Relaxed structures: Pnma YAlO3(100) on Pca21 ZrO2(110)

1 cell of YAlO3(100) on 1 of ZrO2(110), with [001] along [001]; the film is strained by −0.7% and −1.6% in the plane and +1.0% along its normal. The learned potential PET-MAD placed the film on the substrate, for up to three pairs of terminations. DFT then relaxed up to 6 Å on each side of the interface, with the rest of the substrate held and the rest of the film rigid, and the same atoms of each slab alone.

The interface (14 Al, 82 O, 14 Y and 20 Zr atoms), relaxed in r2SCAN+rVV10:
130
Lattice="5.0854 0 0 0 7.3101 0 0 0 50.4" pbc="T T F"
O 2.822 5.507 6.661
Zr 2.353 3.627 7.428
O 3.853 1.583 7.531
O 1.371 1.667 7.549
Zr 2.623 7.285 7.593
O 0.573 4.38 7.692
O 1.244 6.842 9.049
O 3.165 4.057 9.132
Zr 0.017 1.344 9.167
O 3.82 6.774 9.225
Zr 0.008 5.056 9.487
O 0.665 3.089 10.011
O 3.212 1.618 10.376
Zr 2.52 6.98 10.964
Zr 2.534 3.383 11.093
O 1.275 5.254 11.201
O 0.701 0.701 11.271
O 3.812 5.104 11.316
O 1.272 3.077 12.732
O 3.252 0.184 12.765
O 3.814 2.944 12.86
Zr 0.008 4.796 12.987
Zr 0.008 1.261 13.112
O 0.709 6.601 13.624
O 3.252 5.098 14.076
Zr 2.551 3.129 14.588
Zr 2.551 6.904 14.713
O 1.272 1.446 14.839
O 0.709 4.205 14.934
O 3.814 1.312 14.967
O 3.252 3.693 16.417
O 1.272 6.585 16.385
O 3.814 6.452 16.512
Zr 0.008 0.994 16.639
Zr 0.008 4.769 16.764
O 0.709 2.799 17.276
O 3.252 1.297 17.728
Zr 2.551 6.637 18.24
Zr 2.551 3.102 18.365
O 1.272 4.954 18.492
O 0.709 0.403 18.587
O 3.814 4.821 18.619
O 1.274 2.803 20.031
O 3.236 7.14 20.068
O 3.796 2.716 20.187
Zr 0.039 4.483 20.286
Zr 5.049 0.97 20.386
O 0.697 6.305 20.855
O 3.463 4.822 21.736
Zr 2.58 2.825 21.971
O 1.241 1.208 22.093
Zr 2.421 6.709 22.071
O 3.792 1.04 22.158
O 0.856 3.939 22.293
O 0.953 6.353 23.577
Zr 4.614 4.848 23.663
O 3.571 3.015 23.802
O 3.498 6.497 23.786
Zr 5.008 0.776 23.912
O 1.385 1.575 25.063
O 4.299 4.843 25.686
O 4.131 0.836 25.762
Y 3.091 2.788 26.143
O 1.037 6.506 26.652
Al 0.622 1.052 26.759
O 0.175 2.913 26.946
Al 0.534 4.762 26.952
Y 3.193 6.531 26.992
O 2.183 4.368 27.679
O 2.174 1.376 27.767
O 4.707 0.736 28.366
O 4.668 5.048 28.422
Y 0.676 2.836 29.127
O 2.725 6.529 29.264
Al 3.167 1.056 29.389
Al 3.154 4.704 29.423
O 3.561 2.884 29.563
Y 0.548 6.556 29.77
O 1.658 1.35 30.519
O 1.638 4.394 30.499
O 4.189 0.734 31.014
O 4.175 5.027 31.032
Y 3.086 2.879 31.808
O 1.034 6.534 32
Al 0.613 1.052 32.113
Al 0.614 4.707 32.114
O 0.193 2.879 32.227
Y 3.227 6.534 32.419
O 2.118 1.373 33.214
O 2.118 4.384 33.217
O 4.662 0.73 33.693
O 4.661 5.028 33.694
Y 0.684 2.879 34.49
O 2.736 6.534 34.682
Al 3.156 1.051 34.795
Al 3.156 4.707 34.796
O 3.576 2.879 34.909
Y 0.543 6.534 35.101
O 1.651 1.373 35.896
O 1.652 4.384 35.899
O 4.193 0.73 36.375
O 4.195 5.029 36.375
Y 3.086 2.879 37.171
O 1.034 6.534 37.364
Al 0.613 1.052 37.477
Al 0.614 4.707 37.477
O 0.193 2.879 37.591
Y 3.227 6.534 37.783
O 2.118 1.373 38.577
O 2.118 4.384 38.581
O 4.653 0.728 39.055
O 4.653 5.029 39.055
Y 0.675 2.879 39.828
O 2.742 6.534 40.082
Al 3.16 1.065 40.18
Al 3.16 4.692 40.18
O 3.577 2.879 40.3
Y 0.492 6.534 40.497
O 1.622 1.348 41.191
O 1.624 4.408 41.194
O 4.208 0.751 41.788
O 4.208 5.006 41.789
Y 3.11 2.881 42.656
Al 0.727 1.139 42.76
Al 0.727 4.619 42.761
O 0.799 6.534 42.88
O 0.193 2.879 43.051
Y 3.05 6.536 43.163
O 2.245 1.175 43.77
O 2.245 4.585 43.771

The strained slab of Pnma YAlO3(100) alone (14 Al, 42 O and 14 Y atoms), relaxed in r2SCAN+rVV10:
70
Lattice="5.0854 0 0 0 7.3101 0 0 0 32" pbc="T T F"
O 4.066 0.938 7.032
O 4.066 4.831 7.033
Y 3.254 2.885 7.631
O 1.023 6.54 7.74
O 0.428 2.885 7.914
Al 0.49 0.967 8.038
Al 0.49 4.802 8.038
Y 3.191 6.54 8.132
O 2.099 1.351 8.999
O 2.099 4.418 9
O 4.684 0.761 9.605
O 4.684 5.007 9.605
Y 0.73 2.885 10.291
O 2.735 6.539 10.494
Al 3.148 1.041 10.617
Al 3.148 4.728 10.618
O 3.562 2.884 10.694
Y 0.549 6.54 10.974
O 1.651 1.377 11.726
O 1.652 4.392 11.727
O 4.183 0.742 12.226
O 4.184 5.027 12.227
Y 3.087 2.884 13.009
O 1.034 6.54 13.202
Al 0.613 1.057 13.315
Al 0.614 4.712 13.315
O 0.194 2.885 13.429
Y 3.227 6.539 13.621
O 2.118 1.379 14.415
O 2.118 4.389 14.419
O 4.662 0.735 14.895
O 4.661 5.033 14.895
Y 0.684 2.884 15.691
O 2.736 6.54 15.883
Al 3.157 1.057 15.996
Al 3.156 4.712 15.997
O 3.577 2.884 16.111
Y 0.543 6.539 16.303
O 1.652 1.379 17.097
O 1.652 4.389 17.1
O 4.194 0.735 17.577
O 4.195 5.034 17.577
Y 3.087 2.884 18.373
O 1.034 6.54 18.565
Al 0.613 1.057 18.678
Al 0.614 4.712 18.679
O 0.194 2.885 18.792
Y 3.227 6.539 18.985
O 2.118 1.379 19.779
O 2.118 4.389 19.782
O 4.653 0.734 20.256
O 4.654 5.035 20.257
Y 0.676 2.885 21.029
O 2.742 6.539 21.284
Al 3.16 1.071 21.382
Al 3.16 4.697 21.382
O 3.577 2.884 21.502
Y 0.492 6.539 21.699
O 1.622 1.353 22.392
O 1.625 4.413 22.395
O 4.208 0.757 22.989
O 4.208 5.011 22.99
Y 3.11 2.887 23.857
Al 0.727 1.144 23.962
Al 0.727 4.624 23.962
O 0.799 6.539 24.081
O 0.194 2.884 24.253
Y 3.05 6.541 24.364
O 2.245 1.181 24.971
O 2.245 4.591 24.973

The interface (14 Al, 82 O, 14 Y and 20 Zr atoms), relaxed in r2SCAN+rVV10:
130
Lattice="5.0854 0 0 0 7.3101 0 0 0 50.4" pbc="T T F"
O 1.215 3.359 7.027
O 3.441 0.464 7.059
O 3.852 3.262 7.234
Zr 5.019 1.582 7.508
Zr 0.037 4.946 7.476
O 0.856 6.869 7.569
O 3.312 5.369 8.389
Zr 2.553 3.383 8.812
Zr 2.57 7.21 8.825
O 1.28 1.692 9.137
O 0.772 4.556 9.249
O 3.845 1.618 9.257
O 1.264 6.861 10.63
O 3.262 3.972 10.678
O 3.811 6.755 10.793
Zr 0.03 1.262 10.944
Zr 5.068 5.088 11.088
O 0.712 3.098 11.544
O 3.252 1.59 11.995
Zr 2.551 6.93 12.507
Zr 2.551 3.395 12.632
O 1.272 5.247 12.759
O 0.709 0.697 12.854
O 3.814 5.114 12.886
O 3.252 0.184 14.337
O 1.272 3.077 14.304
O 3.814 2.944 14.432
Zr 0.008 4.796 14.558
Zr 0.008 1.261 14.683
O 0.709 6.601 15.195
O 3.252 5.098 15.647
Zr 2.551 3.129 16.159
Zr 2.551 6.904 16.284
O 1.272 1.446 16.411
O 3.814 1.312 16.539
O 0.709 4.205 16.506
O 3.252 3.693 17.989
O 1.272 6.585 17.956
O 3.814 6.452 18.084
Zr 0.008 0.994 18.21
Zr 0.008 4.769 18.335
O 0.709 2.799 18.847
O 3.293 1.301 19.322
Zr 2.539 6.617 19.771
Zr 2.535 3.116 19.925
O 1.265 4.974 20.033
O 0.791 0.445 20.167
O 3.813 4.795 20.224
O 1.224 2.91 21.623
O 3.412 7.044 21.57
O 3.75 2.693 21.71
Zr 5.064 1.036 21.98
Zr 5.04 4.512 21.982
O 0.765 6.253 22.539
Zr 2.482 2.785 23.434
O 3.378 4.794 23.36
Zr 2.588 6.778 23.412
O 1.353 1.116 23.461
O 3.869 1.071 23.72
O 0.671 3.812 24.044
O 3.036 2.791 25.432
O 3.024 6.623 25.425
Y 4.245 4.655 25.677
O 1.181 1.049 26.304
Y 4.092 1.06 26.497
Al 1.611 2.861 26.541
O 1.857 4.726 26.535
Al 1.639 6.583 26.607
O 5.053 3.184 27.321
O 5.058 6.237 27.318
O 2.539 2.596 28.062
O 2.555 6.844 28.091
Y 1.507 4.705 28.783
O 4.526 1.062 28.865
Al 4.098 2.881 29.019
Al 4.108 6.55 29.028
O 3.716 4.715 29.187
Y 1.619 1.068 29.419
O 0.521 3.187 30.141
O 0.527 6.242 30.14
O 3.077 2.571 30.66
O 3.083 6.862 30.668
Y 4.171 4.717 31.443
O 1.138 1.062 31.635
Al 1.559 2.889 31.748
Al 1.558 6.544 31.749
O 1.979 4.717 31.862
Y 4.031 1.061 32.054
O 0.054 3.211 32.849
O 0.054 6.222 32.852
O 2.596 2.567 33.328
O 2.597 6.866 33.329
Y 1.488 4.717 34.125
O 4.522 1.062 34.317
Al 4.101 2.889 34.43
Al 4.102 6.545 34.431
O 3.681 4.717 34.544
Y 1.629 1.062 34.736
O 0.521 3.211 35.531
O 0.52 6.222 35.534
O 3.064 2.567 36.01
O 3.063 6.866 36.01
Y 4.171 4.717 36.806
O 1.138 1.062 36.999
Al 1.559 2.889 37.112
Al 1.558 6.544 37.113
O 1.979 4.717 37.226
Y 4.031 1.061 37.418
O 0.054 3.211 38.212
O 0.054 6.222 38.216
O 2.605 2.566 38.69
O 2.604 6.867 38.69
Y 1.497 4.717 39.463
O 4.516 1.061 39.718
Al 4.097 2.903 39.816
Al 4.097 6.53 39.815
O 3.681 4.716 39.935
Y 1.68 1.061 40.133
O 0.55 3.186 40.826
O 0.548 6.246 40.829
O 3.049 2.589 41.423
O 3.049 6.843 41.424
Y 4.148 4.719 42.291
Al 1.445 2.976 42.395
Al 1.445 6.456 42.396
O 1.373 1.061 42.515
O 1.979 4.716 42.686
Y 4.208 1.063 42.798
O 5.013 3.013 43.405
O 5.013 6.423 43.406
